Relaxed structures from a DFT study of the reaction Hf-O-H* + Sn(NMe2)4 → Hf-O-Sn(NMe2)3* + HNMe2 (next cycle's ligand exchange; following O-H* + HfCl4 → O-HfCl3* + HCl and then O-HfCl3* + H2O → O-HfCl2(OH)* + HCl and then O-HfCl2(OH)* + H2O → O-HfCl(OH)2* + HCl and then O-HfCl(OH)2* + H2O → O-Hf(OH)3* + HCl; the grafted Hf is bonded to one O and one OH of the surface) on α-cristobalite SiO2(101) with 4.9 single silanols per nm²

They can include metastable forms and reference structures, such as a clean host or a free molecule. Learned potentials proposed many of the starting structures, and made any amorphous part.

A slab (C6H35HfN3O67Si32Sn), relaxed in r2SCAN+rVV10 with the first 40 atoms held:
145
Lattice="12.8567 0 0 -2.0524 12.6918 0 0 0 30" pbc="T T F"
H 7.08 2.814 6
H 3.353 5.987 6
H -0.375 9.16 6
H 8.755 12.333 6
H 1.73 0.184 6.474
H 10.859 3.357 6.474
H 7.132 6.53 6.474
H 3.405 9.703 6.474
O 5.86 1.102 7.332
O 2.133 4.275 7.332
O 11.262 7.448 7.332
O 7.535 10.621 7.332
Si 6.589 2.542 7.355
Si 2.862 5.715 7.355
Si -0.866 8.888 7.355
Si 8.264 12.061 7.355
Si 2.254 0.294 7.843
O 9.266 0.518 7.774
Si 11.383 3.467 7.843
O 5.539 3.691 7.774
Si 7.656 6.64 7.843
O 1.812 6.864 7.774
Si 3.929 9.813 7.843
O 10.942 10.037 7.774
O 0 2.816 7.898
O 9.129 5.989 7.898
O 5.402 9.162 7.898
O 1.675 12.335 7.898
Si 5.232 0.017 8.345
O 2.383 1.84 8.29
Si 1.505 3.19 8.345
O 11.512 5.013 8.29
Si 10.634 6.363 8.345
O 7.785 8.186 8.29
Si 6.907 9.536 8.345
O 4.058 11.358 8.29
O 7.806 2.577 8.414
O 4.078 5.75 8.414
O 0.351 8.923 8.414
O 9.48 12.096 8.414
Si 9.109 1.721 8.848
Si 1.65 8.063 8.848
O 10.408 2.678 8.864
Si 5.376 4.892 8.853
O 6.679 5.847 8.863
O 2.951 9.022 8.865
Si 10.779 11.238 8.85
O -0.774 12.191 8.864
O 5.244 0.665 9.825
O 1.552 3.836 9.82
O 10.647 7.002 9.829
O 6.911 10.161 9.835
O 8.948 1.136 10.347
O 5.179 4.31 10.346
O 1.456 7.452 10.33
O 10.567 10.67 10.346
O 0.124 2.154 11.226
O 1.774 11.69 11.25
Si 4.585 0.425 11.277
Si 0.895 3.578 11.265
O 9.189 5.378 11.277
Si 9.997 6.778 11.287
O 5.468 8.529 11.319
Si 6.285 9.92 11.298
O -0.14 4.774 11.593
O 9.006 8.001 11.64
O 3.581 1.623 11.659
O 5.287 11.148 11.661
Si 9.463 1.389 11.862
Si 5.685 4.517 11.871
Si 1.959 7.661 11.853
Si -1.755 10.865 11.862
O -0.294 10.208 12.026
O 10.92 0.759 12.131
O 7.149 3.867 12.073
O 3.421 7.027 12.091
O 9.569 2.955 12.21
O 5.822 6.081 12.24
O 2.092 9.231 12.197
O -1.607 12.427 12.246
Si 1.242 10.6 12.335
O 5.78 0.452 12.381
Si 12.476 1.116 12.368
O 2.04 3.602 12.403
Si 8.674 4.295 12.37
O 11.173 6.756 12.4
Si 4.956 7.434 12.415
O 7.459 9.961 12.405
Si -0.36 5.894 12.742
Si 5.078 12.345 12.715
O 8.398 0.632 12.826
Si 3.367 2.761 12.806
O 4.648 3.75 12.846
O 0.903 6.906 12.823
Si 8.795 9.124 12.794
O 10.067 10.118 12.851
O -0.15 1.8 13.83
O 1.473 11.203 13.802
O 8.783 4.891 13.872
O 5.229 7.979 13.906
H 0.752 1.751 14.18
O 3.032 2.121 14.248
H 9.655 5.146 14.195
O -0.637 5.172 14.174
O 4.776 11.707 14.218
H -0.382 4.245 14.253
O 8.618 8.476 14.266
H 7.779 8.031 14.43
H 4.647 8.626 14.387
H 5.241 10.894 14.465
H 3.71 1.608 14.746
H -0.712 8.57 14.7
H 1.471 7.196 15.318
Hf 2.698 11.349 15.313
H 3.1 6.52 15.405
H 10.721 9.322 15.429
O 3.825 9.685 15.383
H -0.608 10.213 15.369
C -1.049 9.227 15.519
O 4.93 0.629 15.595
H 5.698 1.198 15.653
C 2.228 6.81 16.004
H 3.449 8.988 16.006
H -0.957 6.639 16.361
H 1.828 5.902 16.475
N -0.722 8.715 16.842
O 1.611 10.83 16.806
H 10.473 7.458 17.014
N 2.61 7.832 16.978
C 11.566 7.398 17.083
H 4.518 7.085 17.428
Sn 1.108 9.106 17.6
C 3.584 7.34 17.944
H -1.042 7.048 18.09
H 3.241 6.437 18.468
H 3.801 8.107 18.689
H 1.04 11.446 19.447
N 1.335 9.373 19.59
H 1.435 7.317 20.022
C 0.838 10.626 20.137
H -0.242 10.608 20.349
C 1.054 8.243 20.459
H -0.018 8.107 20.671
H 1.356 10.843 21.08
H 1.561 8.384 21.422

A slab (C6H35HfN3O67Si32Sn), relaxed in r2SCAN+rVV10 with the first 40 atoms held:
145
Lattice="12.8567 0 0 -2.0524 12.6918 0 0 0 30" pbc="T T F"
H 7.08 2.814 6
H 3.353 5.987 6
H -0.375 9.16 6
H 8.755 12.333 6
H 1.73 0.184 6.474
H 10.859 3.357 6.474
H 7.132 6.53 6.474
H 3.405 9.703 6.474
O 5.86 1.102 7.332
O 2.133 4.275 7.332
O 11.262 7.448 7.332
O 7.535 10.621 7.332
Si 6.589 2.542 7.355
Si 2.862 5.715 7.355
Si -0.866 8.888 7.355
Si 8.264 12.061 7.355
Si 2.254 0.294 7.843
O 9.266 0.518 7.774
Si 11.383 3.467 7.843
O 5.539 3.691 7.774
Si 7.656 6.64 7.843
O 1.812 6.864 7.774
Si 3.929 9.813 7.843
O 10.942 10.037 7.774
O 0 2.816 7.898
O 9.129 5.989 7.898
O 5.402 9.162 7.898
O 1.675 12.335 7.898
Si 5.232 0.017 8.345
O 2.383 1.84 8.29
Si 1.505 3.19 8.345
O 11.512 5.013 8.29
Si 10.634 6.363 8.345
O 7.785 8.186 8.29
Si 6.907 9.536 8.345
O 4.058 11.358 8.29
O 7.806 2.577 8.414
O 4.078 5.75 8.414
O 0.351 8.923 8.414
O 9.48 12.096 8.414
Si 9.109 1.721 8.847
Si 1.65 8.063 8.848
O 10.408 2.678 8.863
Si 5.376 4.892 8.854
O 6.679 5.847 8.863
O 2.951 9.021 8.865
Si 10.779 11.238 8.851
O -0.773 12.191 8.864
O 5.247 0.664 9.825
O 1.551 3.838 9.819
O 10.647 7.003 9.828
O 6.908 10.159 9.835
O 8.951 1.135 10.346
O 5.18 4.314 10.348
O 1.456 7.451 10.329
O 10.567 10.672 10.347
O 0.124 2.156 11.223
Si 4.586 0.429 11.276
Si 0.893 3.581 11.263
O 9.182 5.383 11.276
Si 9.995 6.782 11.286
O 5.466 8.532 11.328
Si 6.284 9.923 11.3
O 1.775 11.693 11.256
O 3.583 1.63 11.648
O -0.143 4.775 11.592
O 9.007 8.008 11.637
O 5.287 11.153 11.66
Si 9.464 1.392 11.861
Si 5.682 4.521 11.876
Si 1.956 7.661 11.852
Si -1.754 10.868 11.863
O -0.292 10.211 12.027
O 10.922 0.765 12.135
O 7.146 3.872 12.079
O 3.418 7.028 12.094
O 9.568 2.96 12.203
O 5.818 6.085 12.249
O 2.091 9.231 12.196
O -1.607 12.43 12.247
Si 1.243 10.602 12.338
O 5.781 0.459 12.379
Si 12.478 1.12 12.369
O 2.039 3.606 12.4
Si 8.674 4.298 12.37
O 11.17 6.756 12.4
Si 4.951 7.438 12.423
O 7.46 9.966 12.405
Si -0.363 5.894 12.741
Si 5.079 12.35 12.714
O 8.399 0.637 12.826
Si 3.364 2.762 12.8
O 4.644 3.752 12.848
O 0.898 6.907 12.821
Si 8.795 9.128 12.793
O 10.067 10.122 12.854
O -0.143 1.807 13.829
O 1.477 11.196 13.808
O 8.791 4.892 13.873
O 5.218 7.983 13.915
H 0.761 1.759 14.176
O 3.024 2.107 14.235
H 9.667 5.132 14.196
O -0.641 5.171 14.175
O 4.775 11.715 14.216
H -0.384 4.244 14.252
O 8.617 8.477 14.263
H 7.781 8.026 14.425
H 4.643 8.63 14.402
H 5.233 10.9 14.472
H 3.706 1.607 14.741
H -0.757 8.678 14.749
H 1.524 7.496 15.214
Hf 2.703 11.366 15.317
H 3.022 6.585 15.419
O 3.844 9.712 15.423
H 10.656 9.37 15.497
H -0.694 10.301 15.471
O 4.93 0.647 15.585
C -1.113 9.3 15.588
H 5.692 1.224 15.654
C 2.146 6.979 15.948
H 3.479 9.029 16.07
H 1.571 6.127 16.334
H -0.969 6.701 16.31
O 1.614 10.867 16.815
N -0.773 8.752 16.895
H 10.458 7.444 17.043
N 2.575 7.904 17.001
C 11.554 7.41 17.081
H 4.287 6.825 17.537
Sn 1.054 9.165 17.631
C 3.383 7.226 18.008
H -1.018 7.011 18.059
H 2.856 6.39 18.488
H 3.69 7.922 18.789
N 1.076 9.299 19.647
H 3.074 9.969 19.711
H -0.984 8.911 19.827
C 2.123 10.125 20.227
H 1.896 11.201 20.189
C -0.202 9.495 20.313
H -0.527 10.547 20.327
H 2.269 9.85 21.279
H -0.126 9.158 21.354

A slab (C6H35HfN3O67Si32Sn), relaxed in r2SCAN+rVV10 with the first 40 atoms held:
145
Lattice="12.8567 0 0 -2.0524 12.6918 0 0 0 30" pbc="T T F"
H 7.08 2.814 6
H 3.353 5.987 6
H -0.375 9.16 6
H 8.755 12.333 6
H 1.73 0.184 6.474
H 10.859 3.357 6.474
H 7.132 6.53 6.474
H 3.405 9.703 6.474
O 5.86 1.102 7.332
O 2.133 4.275 7.332
O 11.262 7.448 7.332
O 7.535 10.621 7.332
Si 6.589 2.542 7.355
Si 2.862 5.715 7.355
Si -0.866 8.888 7.355
Si 8.264 12.061 7.355
Si 2.254 0.294 7.843
O 9.266 0.518 7.774
Si 11.383 3.467 7.843
O 5.539 3.691 7.774
Si 7.656 6.64 7.843
O 1.812 6.864 7.774
Si 3.929 9.813 7.843
O 10.942 10.037 7.774
O 0 2.816 7.898
O 9.129 5.989 7.898
O 5.402 9.162 7.898
O 1.675 12.335 7.898
Si 5.232 0.017 8.345
O 2.383 1.84 8.29
Si 1.505 3.19 8.345
O 11.512 5.013 8.29
Si 10.634 6.363 8.345
O 7.785 8.186 8.29
Si 6.907 9.536 8.345
O 4.058 11.358 8.29
O 7.806 2.577 8.414
O 4.078 5.75 8.414
O 0.351 8.923 8.414
O 9.48 12.096 8.414
Si 1.649 8.062 8.848
Si 9.109 1.72 8.851
O 10.407 2.678 8.864
Si 5.377 4.892 8.854
O 6.679 5.848 8.863
O 2.95 9.021 8.864
Si 10.781 11.238 8.852
O -0.775 12.195 8.863
O 5.228 0.669 9.823
O 1.534 3.852 9.812
O 10.634 7.016 9.823
O 6.919 10.168 9.83
O 1.453 7.442 10.325
O 10.597 10.663 10.349
O 8.952 1.136 10.354
O 5.195 4.314 10.351
O 0.088 2.203 11.238
Si 4.567 0.465 11.279
Si 0.865 3.625 11.254
O 9.173 5.404 11.275
Si 9.978 6.811 11.281
O 5.451 8.556 11.308
Si 6.273 9.944 11.285
O 1.745 11.737 11.296
O 3.576 1.682 11.638
O -0.164 4.826 11.576
O 8.986 8.036 11.633
O 5.272 11.18 11.615
Si 1.948 7.677 11.848
Si 9.447 1.395 11.875
Si 5.674 4.547 11.882
Si -1.75 10.89 11.871
O 7.137 3.908 12.136
O 3.411 7.045 12.098
O 2.091 9.251 12.15
O -0.292 10.247 12.104
O 10.907 0.787 12.176
O 9.538 2.966 12.211
O 5.815 6.115 12.231
O -1.617 12.463 12.213
O 5.776 0.501 12.366
Si 12.469 1.147 12.377
O 2.02 3.668 12.38
Si 8.676 4.325 12.378
O 11.155 6.806 12.391
Si 4.943 7.463 12.407
O 7.435 9.992 12.406
Si 1.259 10.62 12.375
Si -0.382 5.94 12.734
Si 5.047 12.354 12.69
O 8.382 0.625 12.839
Si 3.333 2.81 12.79
O 0.891 6.936 12.827
Si 8.78 9.162 12.789
O 10.047 10.161 12.849
O 4.62 3.796 12.853
O -0.116 1.805 13.844
O 8.858 4.932 13.872
O 5.23 8.023 13.892
O 1.569 11.154 13.852
H 0.811 1.806 14.133
H 9.754 5.175 14.138
O 2.958 2.16 14.214
O -0.707 5.209 14.153
O 4.718 11.644 14.162
H -0.366 4.315 14.273
O 8.604 8.518 14.263
H 7.771 8.057 14.414
H 4.613 8.6 14.412
H 5.219 10.842 14.371
H 3.63 1.579 14.68
H 6.448 3.854 14.943
H 8.446 2.212 15.136
O 4.723 0.694 15.423
Hf 2.718 11.365 15.428
O 3.803 9.605 15.47
C 6.551 3.996 16.026
H 3.52 8.96 16.124
C 8.439 2.492 16.199
H 7.21 4.857 16.181
H 6.048 12.236 16.168
H 9.088 3.368 16.304
H 5.568 4.24 16.436
N 7.118 2.833 16.715
H 8.878 1.681 16.78
H 0.539 10.617 16.809
O 1.45 10.908 16.83
Sn 5.731 1.387 16.974
H 5.811 10.688 16.993
C 5.679 11.771 17.082
N 4.253 12.072 17.289
H 3.002 0.572 17.849
H 2.418 2.245 17.856
H 6.293 12.12 17.921
C 3.082 1.531 18.365
N 4.46 1.986 18.398
H 4.013 4.056 18.61
H 3.942 10.437 18.574
C 3.841 11.527 18.593
H 2.799 11.763 18.796
H 5.676 3.583 19.013
C 4.633 3.264 19.059
H 2.708 1.397 19.388
H 4.464 11.913 19.408
H 4.348 3.185 20.116

A slab (C6H35HfN3O67Si32Sn), relaxed in r2SCAN+rVV10 with the first 40 atoms held:
145
Lattice="12.8567 0 0 -2.0524 12.6918 0 0 0 30" pbc="T T F"
H 7.08 2.814 6
H 3.353 5.987 6
H -0.375 9.16 6
H 8.755 12.333 6
H 1.73 0.184 6.474
H 10.859 3.357 6.474
H 7.132 6.53 6.474
H 3.405 9.703 6.474
O 5.86 1.102 7.332
O 2.133 4.275 7.332
O 11.262 7.448 7.332
O 7.535 10.621 7.332
Si 6.589 2.542 7.355
Si 2.862 5.715 7.355
Si -0.866 8.888 7.355
Si 8.264 12.061 7.355
Si 2.254 0.294 7.843
O 9.266 0.518 7.774
Si 11.383 3.467 7.843
O 5.539 3.691 7.774
Si 7.656 6.64 7.843
O 1.812 6.864 7.774
Si 3.929 9.813 7.843
O 10.942 10.037 7.774
O 0 2.816 7.898
O 9.129 5.989 7.898
O 5.402 9.162 7.898
O 1.675 12.335 7.898
Si 5.232 0.017 8.345
O 2.383 1.84 8.29
Si 1.505 3.19 8.345
O 11.512 5.013 8.29
Si 10.634 6.363 8.345
O 7.785 8.186 8.29
Si 6.907 9.536 8.345
O 4.058 11.358 8.29
O 7.806 2.577 8.414
O 4.078 5.75 8.414
O 0.351 8.923 8.414
O 9.48 12.096 8.414
Si 9.108 1.721 8.85
Si 1.651 8.063 8.846
O 10.408 2.677 8.865
Si 5.375 4.891 8.855
O 6.68 5.845 8.864
O 2.95 9.023 8.864
Si 10.779 11.238 8.85
O -0.774 12.192 8.864
O 5.25 0.672 9.823
O 1.54 3.841 9.818
O 10.638 6.998 9.831
O 6.924 10.17 9.829
O 5.17 4.312 10.348
O 1.463 7.447 10.326
O 10.575 10.665 10.345
O 8.946 1.136 10.351
O 0.101 2.173 11.23
O 1.75 11.698 11.21
Si 4.573 0.426 11.265
Si 0.88 3.594 11.263
O 9.197 5.374 11.301
Si 9.995 6.783 11.295
O 5.5 8.502 11.279
Si 6.292 9.907 11.284
O -0.145 4.794 11.601
O 9.002 8.005 11.649
O 5.269 11.121 11.636
O 3.577 1.628 11.651
Si 1.965 7.674 11.846
Si 9.447 1.378 11.873
Si 5.673 4.516 11.876
Si -1.757 10.873 11.863
O 7.138 3.865 12.071
O 3.428 7.051 12.1
O -0.296 10.223 12.055
O 10.909 0.761 12.152
O 9.541 2.941 12.236
O 2.091 9.248 12.173
O -1.615 12.44 12.23
O 5.813 6.075 12.253
Si 1.247 10.62 12.321
O 5.761 0.426 12.381
Si 12.467 1.126 12.371
O 2.034 3.617 12.392
Si 8.66 4.292 12.385
O 11.176 6.781 12.401
Si 4.971 7.447 12.41
O 7.457 9.971 12.4
Si -0.358 5.919 12.748
Si 5.059 12.314 12.689
O 8.383 0.592 12.823
Si 3.35 2.763 12.798
O 0.907 6.929 12.821
Si 8.792 9.134 12.799
O 4.636 3.744 12.851
O 10.065 10.129 12.855
O -0.139 1.798 13.835
O 1.54 11.242 13.768
O 8.757 4.885 13.889
O 5.266 8.063 13.864
H 0.781 1.79 14.143
O 2.976 2.113 14.227
O -0.638 5.209 14.185
H 9.62 5.171 14.207
O 4.743 11.619 14.182
H -0.38 4.285 14.275
O 8.611 8.497 14.274
H 7.761 8.071 14.436
H 4.588 8.54 14.441
H 5.257 10.824 14.399
H 3.597 1.521 14.716
H 2.586 7.133 14.848
H 0.929 8.661 14.885
H -0.393 9.797 15.187
H 3.744 5.87 15.276
O 3.695 9.444 15.342
Hf 2.793 11.248 15.291
H 2.005 5.622 15.547
C 2.813 6.366 15.585
O 4.623 0.517 15.676
C 0.37 9.176 15.666
H 5.132 1.119 16.222
H -0.135 8.421 16.28
N 1.275 10.006 16.481
N 2.921 6.938 16.913
H -0.189 11.425 17.056
Sn 3.03 8.931 17.198
O 3.69 11.077 17.245
C 0.502 10.709 17.514
H 4.231 5.428 17.584
C 3.327 5.967 17.905
H 3.502 11.632 18.006
H 2.539 5.217 18.065
H -0.09 10.009 18.113
H 1.168 11.256 18.184
H 3.544 6.449 18.857
N 3.109 8.909 19.236
H 1.47 7.59 19.276
H 4.638 10.316 19.533
C 1.966 8.326 19.912
C 3.735 9.948 20.018
H 1.217 9.08 20.205
H 3.07 10.811 20.217
H 2.282 7.809 20.829
H 4.026 9.548 20.997
